Relaxed crystal structures

TlLu2F7 (Cmmm), relaxed in r2SCAN:
{"group": "Cmmm", "cell": {"a": 6.876, "b": 11.132, "c": 4.27}, "sites": [["Tl", "2a", 0, 0, 0], ["Lu", "4j", 0, 0.3071, 0.5], ["F", "2c", 0.5, 0, 0.5], ["F", "4i", 0, 0.2955, 0], ["F", "8q", 0.1891, 0.1452, 0.5]]}

KLu2F7 (Cmmm), relaxed in r2SCAN:
{"group": "Cmmm", "cell": {"a": 6.867, "b": 11.006, "c": 4.25}, "sites": [["K", "2a", 0, 0, 0], ["Lu", "4j", 0, 0.3056, 0.5], ["F", "2c", 0.5, 0, 0.5], ["F", "4i", 0, 0.2892, 0], ["F", "8q", 0.1895, 0.143, 0.5]]}

Ca2LuF7 (Cmme), relaxed in r2SCAN:
{"group": "Cmme", "cell": {"a": 5.613, "b": 16.873, "c": 5.514}, "sites": [["Lu", "4g", 0, 0.25, 0.2204], ["Ca", "8m", 0, 0.0756, 0.7412], ["F", "4a", 0.25, 0, 0], ["F", "8j", 0.25, 0.174, 0], ["F", "4f", 0.25, 0.25, 0.5], ["F", "4b", 0.25, 0, 0.5], ["F", "8m", 0, 0.1278, 0.3681]]}

Ca2LuF7 (Aem2), relaxed in r2SCAN:
{"group": "Aem2", "cell": {"a": 5.396, "b": 17.096, "c": 5.459}, "sites": [["Lu", "4c", 0.2319, 0.25, 0], ["Ca", "8d", 0.7439, 0.0789, -0.0629], ["F", "4a", 0, 0, 0.1853], ["F", "8d", 0.9469, 0.1748, 0.2096], ["F", "4c", 0.3845, 0.25, 0.3682], ["F", "4b", 0.5, 0, 0.2126], ["F", "8d", 0.3769, 0.1328, 0.0545]]}

Ca2LaF7 (I4/mmm), relaxed in r2SCAN:
{"group": "I4/mmm", "cell": {"a": 3.845, "c": 17.498}, "sites": [["La", "2a", 0, 0, 0], ["Ca", "4e", 0, 0, 0.328], ["F", "2b", 0, 0, 0.5], ["F", "8g", 0, 0.5, 0.0963], ["F", "4d", 0, 0.5, 0.25]]}

Ca2LaF7 (I4/mmm), relaxed in HSE06:
{"group": "I4/mmm", "cell": {"a": 3.858, "c": 17.544}, "sites": [["La", "2a", 0, 0, 0], ["Ca", "4e", 0, 0, 0.3283], ["F", "2b", 0, 0, 0.5], ["F", "8g", 0, 0.5, 0.0957], ["F", "4d", 0, 0.5, 0.25]]}

LuCd2F7 (Aem2), relaxed in r2SCAN:
{"group": "Aem2", "cell": {"a": 5.341, "b": 17.06, "c": 5.415}, "sites": [["Lu", "4c", 0.2331, 0.25, 0], ["Cd", "8d", 0.7447, 0.0785, -0.0526], ["F", "4a", 0, 0, 0.1903], ["F", "8d", 0.9398, 0.1742, 0.2032], ["F", "4c", 0.3819, 0.25, 0.371], ["F", "4b", 0.5, 0, 0.2257], ["F", "8d", 0.3792, 0.1325, 0.0636]]}

Ca2InF7 (Aem2), relaxed in r2SCAN:
{"group": "Aem2", "cell": {"a": 5.387, "b": 16.841, "c": 5.408}, "sites": [["In", "4c", 0.2329, 0.25, 0], ["Ca", "8d", 0.7446, 0.0803, -0.0596], ["F", "4a", 0, 0, 0.1894], ["F", "8d", 0.9478, 0.1761, 0.2159], ["F", "4c", 0.3889, 0.25, 0.3637], ["F", "4b", 0.5, 0, 0.214], ["F", "8d", 0.3678, 0.1328, 0.0484]]}

NaLu2F7 (C2), relaxed in r2SCAN:
{"group": "C2", "cell": {"a": 16.889, "b": 5.501, "c": 5.272, "beta": 90.4}, "sites": [["Lu", "4c", 0.2516, 0, 0.2325], ["Lu", "4c", 0.0768, 0.9298, 0.746], ["Na", "4c", 0.078, 0.4289, 0.2608], ["F", "2a", 0, 0.1534, 0], ["F", "2a", 0, 0.6991, 0], ["F", "2b", 0, 0.1787, 0.5], ["F", "2b", 0, 0.726, 0.5], ["F", "4c", 0.1708, 0.1923, 0.9227], ["F", "4c", 0.1752, 0.7275, 0.0408], ["F", "4c", 0.242, 0.3648, 0.3806], ["F", "4c", 0.1346, 0.0337, 0.3986], ["F", "4c", 0.1296, 0.5778, 0.6306]]}

NaIn2F7 (C2), relaxed in r2SCAN:
{"group": "C2", "cell": {"a": 17.165, "b": 5.286, "c": 5.433, "beta": 83.45}, "sites": [["In", "4c", 0.2592, 0, 0.2488], ["In", "4c", 0.0677, 0.9936, 0.7202], ["Na", "4c", 0.085, 0.4851, 0.2391], ["F", "2a", 0, 0.2283, 0], ["F", "2a", 0, 0.7656, 0], ["F", "2b", 0, 0.2433, 0.5], ["F", "2b", 0, 0.7644, 0.5], ["F", "4c", 0.1533, 0.2073, 0.8763], ["F", "4c", 0.2006, 0.7077, 0.0694], ["F", "4c", 0.2389, 0.3716, 0.3948], ["F", "4c", 0.1354, 0.0438, 0.3695], ["F", "4c", 0.1266, 0.641, 0.6811]]}

Sr2InF7 (Aem2), relaxed in r2SCAN:
{"group": "Aem2", "cell": {"a": 5.655, "b": 17.379, "c": 5.565}, "sites": [["In", "4c", 0.2293, 0.25, 0], ["Sr", "8d", 0.7464, 0.0843, -0.0513], ["F", "4a", 0, 0, 0.1998], ["F", "8d", 0.9629, 0.1808, 0.2242], ["F", "4c", 0.4134, 0.25, 0.3408], ["F", "4b", 0.5, 0, 0.2094], ["F", "8d", 0.3484, 0.135, 0.0266]]}
